Relaxed structures: F-43m BeS(110) on C2/m ZnV2O6(201)

4 cells of BeS(110) on 2 of ZnV2O6(201), with [1-10] along [010]; the film is strained by +1.6% and −4.2% in the plane and +1.5% along its normal. The learned potential PET-MAD placed the film on the substrate, for up to three pairs of terminations. DFT then relaxed up to 6 Å on each side of the interface, with the rest of the substrate held and the rest of the film rigid, and the same atoms of each slab alone.

The interface (44 Be, 84 O, 44 S, 28 V and 14 Zn atoms), relaxed in r2SCAN+rVV10:
214
Lattice="3.4955 0 0 0 18.6338 0 0 0 53.76" pbc="T T F"
O 1.748 5.469 6.874
O 0 14.786 6.874
O 1.751 0.745 8.156
O 0.003 10.062 8.156
V 1.747 5.841 8.394
O 1.75 8.038 8.424
V 3.494 15.158 8.394
O 0.002 17.355 8.424
O 0 6.45 8.695
O 1.748 15.767 8.695
V 0.003 8.515 8.823
V 1.751 17.832 8.823
Zn 1.753 2.443 9.024
Zn 0.005 11.76 9.024
O 1.747 4.314 9.244
O 3.495 13.631 9.244
O 0.003 2.043 10.04
O 1.751 11.36 10.04
O 0.005 8.761 10.471
O 1.753 18.078 10.471
O 1.748 6.482 11.063
O 0 15.799 11.063
O 3.495 4.441 11.527
O 1.747 13.758 11.527
V 0.002 2.352 11.7
Zn 1.756 8.309 11.715
V 1.75 11.669 11.7
Zn 0.009 17.626 11.715
V 1.746 4.988 11.775
V 3.494 14.305 11.775
O 1.748 2.84 11.891
O 0.001 12.156 11.891
O 0.001 0.83 12.414
O 1.749 10.147 12.414
O 0 7.824 12.966
O 1.748 17.141 12.966
O 1.748 5.269 13.422
O 0 14.586 13.422
O 0 2.95 13.982
O 1.748 12.267 13.982
O 1.748 0.911 14.512
O 0 10.228 14.512
V 0 8.131 14.609
V 1.748 17.448 14.609
V 0 1.438 14.741
Zn 0 4.784 14.675
V 1.748 10.755 14.741
Zn 1.748 14.101 14.675
O 1.748 8.657 14.839
O 0 17.974 14.839
O 0 6.618 15.368
O 1.748 15.935 15.368
O 1.748 4.299 15.928
O 0 13.616 15.928
O 0 1.744 16.385
O 1.748 11.061 16.385
O 0 8.742 16.945
O 1.748 18.059 16.945
O 1.748 6.703 17.474
O 0 16.02 17.474
Zn 1.748 1.259 17.638
V 1.748 4.605 17.572
Zn 0 10.576 17.638
V 0 13.922 17.572
V 0 7.229 17.704
V 1.748 16.546 17.704
O 0 5.132 17.802
O 1.748 14.448 17.802
O 1.748 3.093 18.331
O 0 12.41 18.331
O 0 0.774 18.891
O 1.748 10.091 18.891
O 0 7.536 19.347
O 1.748 16.852 19.347
O 1.748 5.217 19.908
O 0 14.534 19.908
O 0 3.178 20.437
O 1.748 12.495 20.437
V 0 1.08 20.535
V 1.748 10.397 20.535
Zn 1.748 7.051 20.6
Zn 0 16.367 20.6
V 1.748 3.704 20.666
V 0 13.021 20.666
O 1.748 1.606 20.764
O 0 10.923 20.764
O 1.748 8.884 21.293
O 0 18.201 21.293
O 0 6.565 21.853
O 1.748 15.882 21.853
O 1.742 4.021 22.298
O 0.006 13.338 22.298
O 3.477 1.685 22.959
O 1.766 11.002 22.959
V 3.475 6.913 23.472
O 3.482 8.972 23.47
V 1.768 16.23 23.472
O 1.762 18.289 23.47
Zn 3.371 3.556 23.588
Zn 1.873 12.873 23.588
V 0.015 0.197 23.749
V 1.733 9.514 23.749
O 1.722 7.422 23.767
O 0.026 16.739 23.767
O 3.392 5.429 24.267
O 1.851 14.746 24.267
O 1.58 3.071 24.784
O 0.168 12.388 24.784
O 0.003 0.486 25.375
O 1.745 9.803 25.375
O 3.397 7.608 26.08
O 1.846 16.924 26.08
O 1.522 5.474 26.345
O 0.226 14.791 26.345
V 1.565 3.339 26.427
V 0.183 12.656 26.427
V 3.247 6.017 26.618
V 1.997 15.333 26.618
O 3.29 3.872 26.693
O 1.954 13.189 26.693
Zn 0.581 9.29 26.907
Zn 1.168 18.607 26.907
O 1.646 1.845 27.176
O 0.102 11.162 27.176
O 3.098 6.272 28.241
O 2.146 15.589 28.241
S 1.054 8.585 29.162
S 0.695 17.902 29.162
Be 2.827 7.339 29.349
Be 2.417 16.655 29.349
S 1.006 3.908 29.398
S 0.744 13.225 29.398
Be 2.739 2.972 29.763
Be 2.507 12.289 29.763
Be 0.847 0.361 31.014
Be 0.902 9.678 31.014
S 2.617 1.5 31.125
Be 0.954 5.088 31.112
S 2.698 6.256 31.145
S 2.628 10.817 31.125
Be 0.796 14.405 31.112
S 2.547 15.573 31.145
S 0.893 8.555 32.822
S 0.856 17.872 32.822
Be 2.631 2.716 32.87
S 0.891 3.882 32.852
Be 2.647 7.396 32.866
Be 2.614 12.033 32.87
S 0.859 13.2 32.852
Be 2.598 16.713 32.866
Be 0.875 0.39 34.59
S 2.622 1.555 34.59
Be 0.875 5.048 34.59
S 2.622 6.213 34.59
Be 0.875 9.707 34.59
S 2.622 10.871 34.59
Be 0.875 14.365 34.59
S 2.622 15.53 34.59
Be 2.622 2.719 36.336
S 0.875 3.884 36.336
Be 2.622 7.378 36.336
S 0.875 8.542 36.336
Be 2.622 12.036 36.336
S 0.875 13.201 36.336
Be 2.622 16.695 36.336
S 0.875 17.859 36.336
Be 0.875 0.39 38.081
S 2.622 1.555 38.081
Be 0.875 5.048 38.081
S 2.622 6.213 38.081
Be 0.875 9.707 38.081
S 2.622 10.871 38.081
Be 0.875 14.365 38.081
S 2.622 15.53 38.081
Be 2.622 2.719 39.827
S 0.875 3.884 39.827
Be 2.622 7.378 39.827
S 0.875 8.542 39.827
Be 2.622 12.036 39.827
S 0.875 13.201 39.827
Be 2.622 16.695 39.827
S 0.875 17.859 39.827
Be 0.875 0.39 41.572
S 2.622 1.555 41.572
Be 0.875 5.048 41.572
S 2.622 6.213 41.572
Be 0.875 9.707 41.572
S 2.622 10.871 41.572
Be 0.875 14.365 41.572
S 2.622 15.53 41.572
Be 2.623 2.725 43.287
S 0.876 3.892 43.323
Be 2.623 7.384 43.287
S 0.876 8.55 43.323
Be 2.623 12.042 43.287
S 0.876 13.209 43.323
Be 2.623 16.701 43.287
S 0.876 17.867 43.323
S 2.625 1.555 45.035
S 2.625 6.213 45.035
S 2.625 10.872 45.035
S 2.625 15.53 45.035
Be 0.877 0.388 45.105
Be 0.877 5.046 45.105
Be 0.877 9.705 45.105
Be 0.877 14.363 45.105
Be 2.621 3.058 46.406
Be 2.621 7.716 46.406
Be 2.621 12.375 46.406
Be 2.621 17.033 46.406
S 0.874 3.956 46.894
S 0.874 8.615 46.894
S 0.874 13.273 46.894
S 0.874 17.931 46.894

The strained slab of F-43m BeS(110) alone (44 Be and 44 S atoms), relaxed in r2SCAN+rVV10:
88
Lattice="3.4955 0 0 0 18.6338 0 0 0 30.72" pbc="T T F"
S 0.873 3.946 6.539
S 0.873 8.605 6.539
S 0.873 13.263 6.539
S 0.873 17.922 6.539
Be 2.621 3.036 7.008
Be 2.621 7.694 7.008
Be 2.621 12.352 7.008
Be 2.621 17.011 7.008
Be 0.873 0.384 8.325
Be 0.873 5.042 8.325
Be 0.873 9.7 8.325
Be 0.873 14.359 8.325
S 2.621 1.553 8.4
S 2.621 6.212 8.4
S 2.621 10.87 8.4
S 2.621 15.529 8.4
Be 2.622 2.724 10.148
S 0.874 3.891 10.118
Be 2.622 7.382 10.148
S 0.874 8.55 10.118
Be 2.622 12.041 10.148
S 0.874 13.208 10.118
Be 2.622 16.699 10.148
S 0.874 17.867 10.118
Be 0.874 0.387 11.868
S 2.622 1.552 11.868
Be 0.874 5.045 11.868
S 2.622 6.21 11.868
Be 0.874 9.704 11.868
S 2.622 10.869 11.868
Be 0.874 14.362 11.868
S 2.622 15.527 11.868
Be 2.622 2.716 13.614
S 0.874 3.881 13.614
Be 2.622 7.375 13.614
S 0.874 8.539 13.614
Be 2.622 12.033 13.614
S 0.874 13.198 13.614
Be 2.622 16.692 13.614
S 0.874 17.856 13.614
Be 0.874 0.387 15.359
S 2.622 1.552 15.359
Be 0.874 5.045 15.359
S 2.622 6.21 15.359
Be 0.874 9.704 15.359
S 2.622 10.869 15.359
Be 0.874 14.362 15.359
S 2.622 15.527 15.359
Be 2.622 2.716 17.105
S 0.874 3.881 17.105
Be 2.622 7.375 17.105
S 0.874 8.539 17.105
Be 2.622 12.033 17.105
S 0.874 13.198 17.105
Be 2.622 16.692 17.105
S 0.874 17.856 17.105
Be 0.874 0.387 18.851
S 2.622 1.552 18.851
Be 0.874 5.045 18.851
S 2.622 6.21 18.851
Be 0.874 9.704 18.851
S 2.622 10.869 18.851
Be 0.874 14.362 18.851
S 2.622 15.527 18.851
Be 2.622 2.722 20.566
S 0.875 3.889 20.601
Be 2.622 7.381 20.566
S 0.875 8.548 20.601
Be 2.622 12.039 20.566
S 0.875 13.206 20.601
Be 2.622 16.698 20.566
S 0.875 17.864 20.601
S 2.624 1.552 22.314
S 2.624 6.21 22.314
S 2.624 10.869 22.314
S 2.624 15.527 22.314
Be 0.876 0.385 22.383
Be 0.876 5.043 22.383
Be 0.876 9.702 22.383
Be 0.876 14.36 22.383
Be 2.621 3.055 23.684
Be 2.621 7.713 23.684
Be 2.621 12.372 23.684
Be 2.621 17.03 23.684
S 0.874 3.953 24.173
S 0.874 8.612 24.173
S 0.874 13.27 24.173
S 0.874 17.929 24.173
